Relaxed structures: I41/amd NbBO4(100) on F-43m GaAs(110)

2 cells of NbBO4(100) on 3 of GaAs(110), with [001] along [001]; the film is strained by +3.1% and −3.6% in the plane and −0.6% along its normal. The learned potential PET-MAD placed the film on the substrate, for up to three pairs of terminations. DFT then relaxed up to 6 Å on each side of the interface, with the rest of the substrate held and the rest of the film rigid, and the same atoms of each slab alone.

The interface (36 As, 24 B, 36 Ga, 24 Nb and 96 O atoms), relaxed in r2SCAN+rVV10:
216
Lattice="0 5.6497 0 -11.9848 0 0 0 0 56" pbc="T T F"
As -7.998 1.229 7.346
As -4.003 1.229 7.346
As -0.008 1.229 7.346
Ga -9.995 2.421 8.015
Ga -6 2.421 8.015
Ga -2.005 2.421 8.015
Ga -7.991 0.015 9.5
Ga -3.996 0.015 9.5
Ga -0.001 0.015 9.5
As -9.99 4.246 9.6
As -5.995 4.246 9.6
As -2 4.246 9.6
As -7.991 1.387 11.566
As -3.996 1.387 11.566
As -0.001 1.387 11.566
Ga -9.987 2.811 11.597
Ga -5.992 2.811 11.597
Ga -1.998 2.811 11.597
Ga -7.99 0 13.579
Ga -3.995 0 13.579
Ga 0 0 13.579
As -9.987 4.237 13.579
As -5.992 4.237 13.579
As -1.997 4.237 13.579
As -7.99 1.412 15.576
As -3.995 1.412 15.576
As 0 1.412 15.576
Ga -9.987 2.825 15.576
Ga -5.992 2.825 15.576
Ga -1.997 2.825 15.576
Ga -7.99 0 17.574
Ga -3.995 0 17.574
Ga 0 0 17.574
As -9.987 4.237 17.574
As -5.992 4.237 17.574
As -1.997 4.237 17.574
As -7.99 1.412 19.571
As -3.995 1.412 19.571
As 0 1.412 19.571
Ga -9.987 2.825 19.571
Ga -5.992 2.825 19.571
Ga -1.997 2.825 19.571
Ga -7.99 0 21.569
Ga -3.995 0 21.569
Ga 0 0 21.569
As -9.987 4.237 21.569
As -5.992 4.237 21.569
As -1.997 4.237 21.569
As -7.99 1.412 23.566
As -3.995 1.412 23.566
As 0 1.412 23.566
Ga -9.987 2.825 23.566
Ga -5.992 2.825 23.566
Ga -1.997 2.825 23.566
Ga -11.972 5.645 25.545
Ga -7.971 5.625 25.541
As -9.987 4.233 25.564
As -5.977 4.228 25.563
As -1.974 4.241 25.552
Ga -3.988 5.64 25.576
As -7.961 1.449 27.478
As -3.972 1.459 27.539
Ga -9.959 2.795 27.546
Ga -2 2.833 27.544
As -11.969 1.396 27.55
Ga -5.963 2.837 27.582
Ga -8.008 0.073 29.442
Ga -11.968 5.464 29.394
As -5.923 4.35 29.455
Ga -3.925 0.249 29.637
As -9.816 4.049 29.605
As -2.091 4.146 29.551
O -5.455 0.731 31.033
O -8.552 1.11 31.019
O -2.676 1.162 31.007
O -11.564 0.61 31.09
O -0.646 2.629 32.047
B -11.585 1.597 32.148
B -5.556 1.656 32.109
O -6.684 2.628 32.079
O -4.504 2.691 32.101
Nb -2.577 3.042 32.136
Nb -5.588 4.537 32.145
O -7.528 4.884 32.147
B -8.578 0.259 32.188
B -2.58 0.279 32.154
O -10.484 2.569 32.239
Nb -8.589 3.018 32.173
O -3.644 4.899 32.159
O -1.479 4.921 32.227
Nb -11.555 4.477 32.256
O -9.676 4.924 32.332
O -11.62 0.689 33.314
O -5.599 0.712 33.267
O -8.539 1.225 33.279
O -2.563 1.237 33.261
O -8.568 3.472 34.144
O -2.568 3.487 34.136
O -5.601 4.043 34.135
O -11.593 4.034 34.161
Nb -5.584 0.243 35.242
O -4.497 2.1 35.239
B -5.583 3.095 35.248
B -8.584 4.453 35.249
B -2.586 4.453 35.243
O -9.668 5.444 35.236
O -3.671 5.448 35.225
Nb -11.58 0.25 35.269
Nb -8.571 1.65 35.261
Nb -2.59 1.657 35.25
O -10.488 2.095 35.263
O -6.668 2.101 35.271
O -0.676 2.103 35.284
B -11.572 3.074 35.282
O -7.496 5.439 35.252
O -1.501 5.444 35.261
O -8.599 3.504 36.365
O -2.607 3.504 36.365
O -11.556 4.047 36.365
O -5.564 4.047 36.365
O -11.589 0.679 37.229
O -5.597 0.679 37.229
O -8.564 1.222 37.228
O -2.571 1.222 37.228
B -8.576 0.266 38.342
B -2.584 0.266 38.342
B -11.578 1.636 38.342
B -5.586 1.636 38.342
O -10.483 2.62 38.343
O -6.66 2.632 38.34
O -4.491 2.62 38.343
O -0.667 2.632 38.34
Nb -8.579 3.07 38.342
Nb -2.587 3.07 38.342
Nb -11.577 4.48 38.342
Nb -5.584 4.48 38.342
O -9.671 4.93 38.345
O -7.503 4.92 38.34
O -3.679 4.93 38.345
O -1.511 4.92 38.34
O -11.595 0.679 39.455
O -5.603 0.679 39.455
O -8.56 1.222 39.454
O -2.567 1.222 39.454
O -8.593 3.504 40.318
O -2.601 3.504 40.318
O -11.56 4.047 40.318
O -5.567 4.047 40.318
Nb -11.575 0.245 41.431
Nb -5.583 0.245 41.431
Nb -8.58 1.655 41.431
Nb -2.588 1.655 41.431
O -10.5 2.095 41.429
O -6.675 2.105 41.435
O -4.507 2.095 41.429
O -0.683 2.105 41.435
B -11.573 3.091 41.431
B -5.58 3.091 41.431
B -8.582 4.461 41.431
B -2.589 4.461 41.431
O -7.487 5.445 41.433
O -1.495 5.445 41.433
O -9.656 5.457 41.429
O -3.663 5.457 41.429
O -8.599 3.504 42.544
O -2.607 3.504 42.544
O -11.556 4.047 42.543
O -5.564 4.047 42.543
O -11.589 0.679 43.407
O -5.597 0.679 43.407
O -8.564 1.222 43.407
O -2.571 1.222 43.407
B -8.574 0.268 44.514
B -2.582 0.268 44.514
B -11.579 1.632 44.515
B -5.586 1.632 44.515
O -10.489 2.612 44.512
O -6.668 2.621 44.512
O -4.496 2.612 44.512
O -0.675 2.621 44.512
Nb -8.58 3.079 44.52
Nb -2.588 3.079 44.52
Nb -11.574 4.47 44.519
Nb -5.581 4.47 44.519
O -9.665 4.938 44.515
O -7.494 4.93 44.512
O -3.672 4.938 44.515
O -1.502 4.93 44.512
O -11.579 0.655 45.635
O -5.586 0.655 45.635
O -8.576 1.245 45.635
O -2.584 1.245 45.635
O -8.578 3.551 46.469
O -2.586 3.551 46.469
O -11.577 4.001 46.47
O -5.584 4.001 46.47
Nb -11.575 0.147 47.572
Nb -5.583 0.147 47.572
Nb -8.578 1.754 47.57
Nb -2.586 1.754 47.57
B -11.574 3.112 47.748
B -5.582 3.112 47.748
B -8.579 4.439 47.748
B -2.586 4.439 47.748
O -10.515 2.059 47.76
O -6.641 2.058 47.767
O -4.523 2.059 47.76
O -0.648 2.058 47.767
O -9.636 5.496 47.759
O -7.52 5.495 47.763
O -3.644 5.496 47.759
O -1.527 5.495 47.763
O -8.58 3.386 48.687
O -2.588 3.386 48.687
O -11.574 4.168 48.687
O -5.582 4.168 48.687

The strained slab of I41/amd NbBO4(100) alone (24 B, 24 Nb and 96 O atoms), relaxed in r2SCAN+rVV10:
144
Lattice="0 5.6497 0 -11.9848 0 0 0 0 30.72" pbc="T T F"
O -11.55 0.529 6.576
O -5.558 0.529 6.576
O -8.555 1.324 6.576
O -2.563 1.325 6.576
B -8.554 0.256 7.514
B -2.562 0.256 7.514
B -11.552 1.598 7.515
B -5.56 1.597 7.515
O -10.495 2.653 7.481
O -6.615 2.654 7.477
O -4.503 2.652 7.481
O -0.622 2.654 7.477
O -7.499 4.849 7.478
O -1.507 4.85 7.478
O -9.611 4.851 7.481
O -3.619 4.851 7.481
Nb -8.555 2.952 7.673
Nb -2.563 2.952 7.673
Nb -11.551 4.551 7.674
Nb -5.559 4.551 7.673
O -11.554 0.715 8.779
O -5.561 0.715 8.779
O -8.552 1.139 8.78
O -2.56 1.139 8.78
O -8.557 3.449 9.608
O -2.564 3.449 9.608
O -11.55 4.055 9.608
O -5.558 4.055 9.608
Nb -11.552 0.235 10.73
Nb -5.56 0.235 10.73
Nb -8.554 1.619 10.73
Nb -2.562 1.619 10.73
O -10.464 2.085 10.729
O -6.647 2.094 10.735
O -4.472 2.085 10.729
O -0.655 2.094 10.735
B -11.547 3.073 10.734
B -5.555 3.073 10.734
B -8.559 4.431 10.734
B -2.566 4.431 10.734
O -9.642 5.419 10.729
O -7.466 5.409 10.735
O -3.65 5.419 10.729
O -1.474 5.41 10.735
O -8.575 3.481 11.839
O -2.583 3.481 11.839
O -11.532 4.023 11.839
O -5.54 4.023 11.839
O -11.565 0.655 12.703
O -5.573 0.655 12.703
O -8.54 1.199 12.702
O -2.547 1.199 12.702
B -8.552 0.243 13.816
B -2.56 0.243 13.816
B -11.554 1.612 13.815
B -5.561 1.612 13.815
O -10.459 2.597 13.817
O -6.635 2.608 13.814
O -4.467 2.597 13.817
O -0.643 2.608 13.814
Nb -8.555 3.047 13.816
Nb -2.562 3.047 13.816
Nb -11.553 4.457 13.816
Nb -5.56 4.457 13.816
O -9.647 4.906 13.819
O -7.479 4.897 13.814
O -3.655 4.906 13.819
O -1.487 4.897 13.814
O -11.571 0.656 14.928
O -5.579 0.656 14.928
O -8.536 1.198 14.928
O -2.543 1.198 14.928
O -8.569 3.48 15.792
O -2.576 3.48 15.792
O -11.536 4.024 15.791
O -5.543 4.024 15.791
Nb -11.551 0.222 16.905
Nb -5.559 0.222 16.905
Nb -8.556 1.632 16.905
Nb -2.564 1.632 16.905
O -10.476 2.072 16.903
O -6.651 2.081 16.909
O -4.483 2.072 16.903
O -0.659 2.081 16.909
B -11.549 3.068 16.905
B -5.556 3.068 16.905
B -8.558 4.437 16.905
B -2.565 4.437 16.905
O -9.632 5.433 16.903
O -7.463 5.422 16.907
O -3.639 5.433 16.903
O -1.471 5.422 16.907
O -8.575 3.481 18.018
O -2.583 3.481 18.018
O -11.532 4.023 18.017
O -5.54 4.023 18.017
O -11.565 0.655 18.881
O -5.573 0.655 18.881
O -8.54 1.199 18.881
O -2.547 1.199 18.881
B -8.55 0.245 19.988
B -2.558 0.245 19.988
B -11.555 1.608 19.989
B -5.562 1.608 19.989
O -10.465 2.589 19.986
O -6.643 2.598 19.986
O -4.472 2.589 19.986
O -0.651 2.598 19.986
Nb -8.556 3.056 19.994
Nb -2.564 3.056 19.994
Nb -11.55 4.447 19.993
Nb -5.557 4.447 19.993
O -9.64 4.914 19.989
O -7.47 4.907 19.986
O -3.648 4.914 19.989
O -1.478 4.907 19.986
O -11.555 0.632 21.109
O -5.562 0.632 21.109
O -8.552 1.222 21.108
O -2.56 1.222 21.108
O -8.554 3.527 21.942
O -2.562 3.527 21.942
O -11.553 3.978 21.944
O -5.56 3.978 21.944
Nb -11.551 0.123 23.046
Nb -5.559 0.123 23.046
Nb -8.554 1.731 23.044
Nb -2.562 1.731 23.044
O -10.491 2.035 23.234
O -6.617 2.035 23.241
O -4.499 2.035 23.234
O -0.624 2.035 23.241
B -11.55 3.089 23.222
B -5.558 3.089 23.222
B -8.555 4.416 23.222
B -2.562 4.416 23.222
O -9.612 5.473 23.233
O -7.495 5.472 23.237
O -3.62 5.473 23.233
O -1.503 5.472 23.237
O -8.556 3.363 24.161
O -2.564 3.363 24.161
O -11.55 4.145 24.161
O -5.558 4.145 24.161
